Relaxed structures from a DFT study of a Si dangling bond (backed by two Si and one O) near the interface of Al2O3 on Si(001)

They can include metastable forms and reference structures, such as a clean host or a free molecule. Learned potentials proposed many of the starting structures, and made any amorphous part.

A reaction's end (Al54H5O93Si104, net moment 1 μB), relaxed in HSE06:
256
Lattice="10.8885 0 0 0 10.8885 0 0.0498 0.3116 31.9149" pbc="T T T"
O 1.438 4.238 0.089
O 4.033 7.105 0.133
Si 0.229 5.295 0.544
Si 5.107 5.933 0.533
Si 6.01 10.433 0.507
Si 8.378 2.59 0.553
Si 10.706 0.467 0.682
Si 2.558 3.192 0.725
Si 3.033 8.259 0.731
Si 7.745 8.778 0.672
Si 6.879 1.345 1.848
Si 1.383 6.964 1.826
Si 9.563 4.174 1.898
Si 6.806 6.984 1.855
Si 9.509 9.72 1.898
Si 1.432 1.561 1.989
Si 4.119 4.349 1.988
Si 4.311 9.687 2.01
Si 5.534 2.854 3.162
Si 8.211 5.608 3.182
Si 0.049 8.333 3.188
Si 2.854 0.171 3.255
Si 0.016 2.873 3.348
Si 2.726 5.672 3.322
Si 8.224 0.157 3.361
Si 5.551 8.284 3.386
Si 4.178 1.557 4.612
Si 6.872 4.229 4.563
Si 9.575 6.976 4.576
Si 1.435 9.686 4.572
Si 9.581 1.514 4.708
Si 1.406 4.264 4.659
Si 4.122 6.971 4.69
Si 6.9 9.659 4.716
Si 0.093 0.139 5.988
Si 5.517 0.18 6.001
Si 2.802 2.899 5.984
Si 8.216 2.91 6
Si 0.047 5.636 5.984
Si 5.514 5.577 5.968
Si 8.27 8.305 6.028
Si 2.772 8.355 5.999
Si 1.446 1.52 7.341
Si 6.877 6.94 7.348
Si 6.878 1.536 7.372
Si 4.166 4.245 7.355
Si 9.592 4.266 7.353
Si 1.426 6.984 7.359
Si 4.144 9.704 7.355
Si 9.632 9.678 7.372
Si 2.795 0.169 8.718
Si 8.263 0.166 8.715
Si 0.073 2.884 8.693
Si 5.523 2.903 8.727
Si 2.811 5.62 8.703
Si 8.246 5.612 8.726
Si 0.09 8.335 8.742
Si 5.521 8.329 8.696
Si 1.442 4.247 10.045
Si 4.165 1.526 10.06
Si 9.616 1.53 10.096
Si 6.908 4.249 10.091
Si 4.178 6.973 10.082
Si 9.605 6.981 10.086
Si 1.438 9.707 10.099
Si 6.896 9.682 10.064
Si 5.556 0.19 11.403
Si 2.792 2.872 11.398
Si 0.081 5.601 11.409
Si 5.584 5.636 11.444
Si 2.812 8.346 11.43
Si 0.073 0.167 11.481
Si 8.252 2.884 11.47
Si 8.257 8.342 11.457
Si 4.217 4.201 12.696
Si 4.205 9.727 12.743
Si 1.449 1.544 12.818
Si 6.901 1.503 12.841
Si 9.626 4.262 12.807
Si 1.426 6.975 12.755
Si 6.949 6.981 12.862
Si 9.57 9.713 12.863
Si 2.88 5.587 13.963
Si 2.857 0.172 14.121
Si 5.582 8.441 14.12
Si 0.069 2.899 14.176
Si 5.523 2.881 14.155
Si 8.321 5.591 14.245
Si 0.048 8.306 14.156
Si 8.229 0.189 14.303
Si 4.206 6.98 15.268
Si 1.557 4.27 15.35
Si 1.473 9.704 15.402
Si 6.89 4.196 15.548
Si 4.163 1.517 15.558
Si 9.617 1.61 15.65
Si 9.642 6.99 15.668
Si 6.831 9.712 15.709
Si 5.752 5.913 16.644
Si 2.715 8.148 16.6
Si 0.553 5.851 16.715
Si 0.038 10.91 16.75
Si 2.904 3.015 16.794
Si 8.017 8.129 17.02
Si 5.642 0.444 17.066
Si 8.01 2.721 17.056
O 1.606 7.045 17.146
O 6.911 6.933 17.222
H 9.982 9.93 17.323
H 3.928 3.922 17.367
O 6.996 1.396 17.51
H 5.022 5.44 17.827
O 3.597 8.745 17.801
O 2.027 2.377 18.054
O 0.41 5.083 18.158
O 8.464 8.709 18.449
O 8.327 3.341 18.489
O 5.216 0.379 18.7
Al 1.571 0.886 19.131
Al 0.956 3.643 19.191
O 1.329 10.071 19.161
Al 7.007 0.888 19.407
Al 3.732 8.235 19.437
O 8.759 0.592 19.601
O 0.307 2.048 19.631
O 2.42 4.636 19.601
O 5.424 7.599 19.605
Al 1.112 6.056 19.723
O 5.325 4.71 19.825
O 7.88 5.592 19.857
O 2.21 7.49 19.956
Al 8.609 9.622 19.953
Al 7.656 3.758 20.146
Al 6.219 6.124 20.052
O 10.655 7.218 20.071
O 6.565 2.31 20.292
Al 0.807 8.8 20.305
O 6.885 10.17 20.339
Al 4.416 0.205 20.365
O 2.856 1.047 20.39
O 0.176 4.693 20.518
Al 9.823 1.577 20.609
Al 3.833 4.415 20.576
Al 9.094 6.615 20.687
O 4.257 9.4 20.659
O 10.132 9.619 20.814
Al 6.003 8.706 20.963
O 8.052 8.092 21.091
O 9.063 3.105 21.164
O 4.082 3.008 21.606
O 6.089 6.597 21.79
O 5.195 0.729 21.877
O 10.605 0.919 22.022
Al 2.741 1.883 21.973
Al 5.818 2.495 22.037
O 6.914 4.045 22.04
O 3.376 5.485 22.004
Al 10.415 4.412 22.121
O 1.364 9.21 22.069
O 9.061 5.678 22.22
O 1.481 3.12 22.33
Al 10.631 10.026 22.505
Al 4.633 6.448 22.747
O 6.179 9.128 22.725
O 7.334 1.657 22.88
Al 8.198 8.429 22.884
Al 6.637 10.918 22.87
Al 8.3 3.103 22.963
Al 2.147 4.623 22.969
O 0.697 5.588 23.025
Al 7.208 5.565 23.087
O 3.961 7.949 23.241
O 9.986 8.296 23.176
O 8.32 10.203 23.237
O 2.142 0.892 23.284
O 10.046 3.152 23.437
Al 2.408 8.755 23.372
Al 0.4 1.791 23.495
O 5.278 2.73 23.946
Al 10.89 6.973 23.927
O 5.467 5.558 23.98
O 7.638 7.14 23.951
O 10.721 10.819 24.224
O 7.939 4.34 24.298
Al 4.962 9.17 24.252
O 2.965 4.128 24.428
O 1.453 7.828 24.545
O 5.708 10.823 24.465
Al 4.733 4.193 24.693
O 3.179 9.754 24.675
Al 9.107 10.474 24.817
Al 2.138 0.433 25.045
Al 5.072 1.419 25.064
O 1.038 2.041 25.27
O 10.26 6.131 25.34
Al 8.865 5.054 25.577
Al 7.383 7.677 25.639
O 5.693 8.294 25.633
O 3.438 1.557 25.651
O 8.542 9.037 25.681
Al 2.325 3.124 25.835
O 8.526 0.589 26.173
Al 1.986 8.43 26.171
O 7.727 6.099 26.433
O 1.438 10.215 26.417
O 4.497 4.338 26.469
O 5.864 2.003 26.552
O 1.85 4.874 26.602
O 3.458 7.433 26.741
O 9.861 4.216 26.801
Al 0.27 5.736 26.906
Al 3.409 5.7 27.051
Al 7.343 1.362 27.178
O 0.786 7.512 27.158
Al 8.223 9.755 27.34
Al 5.185 8.114 27.409
O 2.768 2.863 27.7
Al 4.739 2.865 27.678
O 7.244 8.285 27.653
Al 0.417 10.858 27.734
O 9.935 9.727 27.925
Al 9.665 2.977 27.991
O 7.956 2.64 28.173
O 5.653 6.541 28.247
Al 7.618 6.589 28.157
O 7.053 10.88 28.217
O 10.62 1.521 28.321
O 4.694 9.419 28.388
O 9.429 6.9 28.539
Al 10.637 8.139 28.459
O 0.501 5.234 28.671
O 4.444 1.354 28.788
Al 1.905 4.2 28.771
O 3.328 5.269 28.823
Al 2.715 1.548 28.942
O 1.804 10.953 28.926
O 5.613 3.78 28.954
Al 5.462 10.746 29.133
O 7.965 5.225 29.28
Al 5.006 5.402 29.409
Al 7.297 3.638 29.533
Al 9.816 5.416 29.619
O 9.9 3.513 29.673
O 1.653 2.723 29.844
O 0.563 8.619 29.848
Al 10.872 2.091 30.162
Al 1.406 9.958 30.372
O 5.719 10.908 30.852
O 0.417 0.462 31.036
O 5.515 5.581 31.028
O 7.549 3.182 31.162
O 10.301 6.002 31.174
H 8.221 8.711 31.207
H 3.391 2.867 31.547
O 2.599 9.609 31.516
O 9.8 2.007 31.89
